Relaxed structures from a DFT study of the reaction CO* → C* + O* on Mo(110) precovered with 12.5 CO per nm²

They can include metastable forms and reference structures, such as a clean host or a free molecule. Learned potentials proposed many of the starting structures, and made any amorphous part.

A slab (C14Mo64O14), relaxed in rev-vdW-DF2 with the first 32 atoms held:
92
Lattice="10.9074 0 0 -3.6358 10.2836 0 0 0 22.5" pbc="T T F"
Mo 0 0 6
Mo 2.727 0 6
Mo 5.454 0 6
Mo 8.181 0 6
Mo -0.909 2.571 6
Mo 1.818 2.571 6
Mo 4.545 2.571 6
Mo 7.272 2.571 6
Mo -1.818 5.142 6
Mo 0.909 5.142 6
Mo 3.636 5.142 6
Mo 6.363 5.142 6
Mo -2.727 7.713 6
Mo 0 7.713 6
Mo 2.727 7.713 6
Mo 5.454 7.713 6
Mo 0.909 1.285 8.226
Mo 3.636 1.285 8.226
Mo 6.363 1.285 8.226
Mo 9.089 1.285 8.226
Mo 0 3.856 8.226
Mo 2.727 3.856 8.226
Mo 5.454 3.856 8.226
Mo 8.181 3.856 8.226
Mo -0.909 6.427 8.226
Mo 1.818 6.427 8.226
Mo 4.545 6.427 8.226
Mo 7.272 6.427 8.226
Mo -1.818 8.998 8.226
Mo 0.909 8.998 8.226
Mo 3.636 8.998 8.226
Mo 6.363 8.998 8.226
Mo -0.896 2.561 10.445
Mo 0.011 7.726 10.41
Mo 2.724 7.715 10.445
Mo 5.436 7.722 10.447
Mo 4.542 10.282 10.443
Mo 2.719 0.004 10.451
Mo 5.455 0.013 10.451
Mo 10.904 0.002 10.454
Mo 1.811 2.574 10.461
Mo 4.539 2.576 10.452
Mo 7.289 2.59 10.463
Mo -1.804 5.124 10.46
Mo 0.91 5.138 10.451
Mo 3.629 5.142 10.456
Mo 6.361 5.162 10.464
Mo 8.162 7.702 10.466
Mo 8.201 3.846 12.63
Mo 7.27 6.411 12.603
Mo 0.897 1.279 12.694
Mo 3.625 1.287 12.688
Mo 6.362 1.276 12.691
Mo 9.09 1.298 12.688
Mo -0.013 3.847 12.711
Mo 2.718 3.86 12.705
Mo 5.47 3.862 12.686
Mo -0.961 6.359 12.663
Mo 1.799 6.417 12.683
Mo 4.544 6.427 12.68
Mo -1.818 8.968 12.683
Mo 0.898 8.97 12.681
Mo 3.64 8.991 12.689
Mo 6.359 8.985 12.681
C 6.45 3.283 14.371
C -1.59 5.423 14.354
C 5.409 5.799 14.412
C -0.957 8.295 14.412
C 1.745 8.415 14.448
C 4.489 8.378 14.438
C 7.229 8.395 14.42
C 7.131 0.639 14.462
C 1.651 0.745 14.506
C 4.399 0.711 14.476
C 3.509 3.303 14.496
C 2.343 5.792 14.543
C 9.805 1.001 14.57
C 0.509 3.453 14.644
O 8.989 5.13 15.443
O 6.796 3.204 15.484
O 5.71 5.718 15.536
O 7.401 8.135 15.543
O 7.256 0.51 15.611
O 1.808 0.599 15.648
O 4.544 0.592 15.623
O 3.711 3.202 15.637
O -0.791 8.102 15.55
O 1.912 8.339 15.597
O 4.649 8.261 15.586
O 9.962 0.893 15.713
O 2.492 5.679 15.688
O 0.643 3.364 15.787
